Relaxed structures: Pm-3m BaMoO3(100) on I4/mmm ZrAl3(001)

1 cell of BaMoO3(100) on 1 of ZrAl3(001), with [001] along [010]; the film is strained by −0.9% and −0.9% in the plane and +0.9% along its normal. The learned potential PET-MAD placed the film on the substrate, for up to three pairs of terminations. DFT then relaxed up to 6 Å on each side of the interface, with the rest of the substrate held and the rest of the film rigid, and the same atoms of each slab alone.

The interface (12 Al, 3 Ba, 3 Mo, 9 O and 4 Zr atoms), relaxed in r2SCAN+rVV10:
31
Lattice="3.994 0 0 0 3.994 0 0 0 40.32" pbc="T T F"
Al 1.994 1.998 6.628
Zr 3.993 3.992 6.8
Al 1.998 0.001 8.755
Al 0 1.996 8.755
Zr 0.004 3.992 10.771
Al 2 1.995 10.94
Al 1.997 0 13.03
Al 0 1.997 13.03
Al 0 0 15.172
Zr 1.997 1.997 15.284
Al 1.997 0 17.321
Al 0 1.997 17.321
Al 0.001 0 19.406
Zr 1.998 1.997 19.417
Al 1.998 0 21.531
Al 0.001 1.997 21.531
Mo 0 0 23.46
O 1.997 0 23.516
O 0 1.997 23.516
Ba 1.997 1.997 25.589
O 0 0 25.696
Mo 0 0 27.711
O 1.997 0 27.714
O 0 1.997 27.714
O 0.002 0.003 29.759
Ba 1.995 1.995 29.762
O 0.003 1.996 31.826
Mo 0.001 3.993 31.807
O 1.999 3.993 31.825
Ba 2 1.996 33.767
O 0.001 3.992 33.833

The strained slab of Pm-3m BaMoO3(100) alone (3 Ba, 3 Mo and 9 O atoms), relaxed in r2SCAN+rVV10:
15
Lattice="3.994 0 0 0 3.994 0 0 0 24" pbc="T T F"
O 0.004 1.994 6.929
O 2.002 3.99 6.93
Mo 0.005 3.989 7.002
Ba 2.002 1.993 8.858
O 0.005 3.991 8.973
O 0.004 1.994 10.99
Mo 0.005 3.991 10.998
O 2.002 3.99 10.99
Ba 1.999 1.991 13.002
O 0.006 3.992 12.999
Mo 0.005 3.989 15.047
O 0.008 1.992 15.066
O 2.003 3.989 15.066
Ba 2.004 1.992 17.007
O 0.006 3.988 17.074

The interface (12 Al, 3 Ba, 3 Mo, 9 O and 4 Zr atoms), relaxed in r2SCAN+rVV10:
31
Lattice="3.994 0 0 0 3.994 0 0 0 40.32" pbc="T T F"
Al 3.988 1.996 6.556
Al 1.994 3.993 6.557
Al 3.989 0 8.661
Zr 1.993 1.996 8.757
Al 1.994 0 10.79
Al 3.991 1.996 10.791
Zr 1.997 1.997 12.809
Al 0 0 12.921
Al 1.997 0 15.063
Al 0 1.997 15.063
Al 1.998 1.997 17.208
Zr 0.001 0 17.318
Al 1.998 0 19.326
Al 0.001 1.997 19.369
Zr 0.001 0 21.42
Al 1.998 1.997 21.666
Mo 1.998 0 23.524
O 0.001 0 23.61
O 1.998 1.997 23.73
Ba 0.001 1.997 25.602
O 1.998 0 25.712
O 0 0.001 27.731
Mo 1.997 0.001 27.714
O 1.997 1.998 27.732
O 1.999 0.003 29.757
Ba 3.992 1.996 29.76
O 2.001 1.996 31.824
O 0.002 3.994 31.823
Mo 1.998 3.993 31.805
Ba 0.003 1.996 33.765
O 1.999 3.992 33.831

The interface (12 Al, 3 Ba, 3 Mo, 9 O and 4 Zr atoms), relaxed in r2SCAN+rVV10:
31
Lattice="3.994 0 0 0 3.994 0 0 0 40.96" pbc="T T F"
Al 3.988 1.996 6.624
Al 1.994 3.993 6.626
Al 3.989 0 8.729
Zr 1.993 1.996 8.825
Al 1.994 0 10.859
Al 3.991 1.996 10.86
Zr 1.997 1.997 12.877
Al 0 0 12.989
Al 1.997 0 15.131
Al 0 1.997 15.131
Al 1.997 1.997 17.265
Zr 3.994 0 17.377
Al 1.996 0 19.442
Al 3.993 1.997 19.442
Al 1.996 1.997 21.265
Zr 3.993 0 21.804
O 3.992 0.001 23.936
Ba 1.995 1.998 24.369
O 1.994 0.001 26.226
Mo 3.991 0.001 26.198
O 3.991 1.998 26.226
O 3.991 0.001 28.291
Ba 1.994 1.998 28.279
O 1.995 0 30.341
Mo 3.991 0.001 30.323
O 3.993 1.997 30.341
Ba 1.991 1.996 32.424
O 3.993 3.991 32.371
Mo 3.991 0.004 34.313
O 1.994 0 34.399
O 3.993 1.995 34.401

The strained slab of Pm-3m BaMoO3(100) alone (3 Ba, 3 Mo and 9 O atoms), relaxed in r2SCAN+rVV10:
15
Lattice="3.994 0 0 0 3.994 0 0 0 24" pbc="T T F"
O 3.988 0.001 6.862
Ba 1.991 1.999 6.908
O 1.991 0.002 8.901
Mo 3.988 0.002 8.894
O 3.988 1.998 8.901
O 3.988 0.002 11.001
Ba 1.991 1.999 10.968
O 1.991 0.001 13.013
Mo 3.988 0.002 12.996
O 3.99 1.998 13.014
O 3.989 3.993 15.043
Ba 1.988 1.998 15.097
Mo 3.987 0.005 16.985
O 1.99 0.001 17.072
O 3.99 1.996 17.073
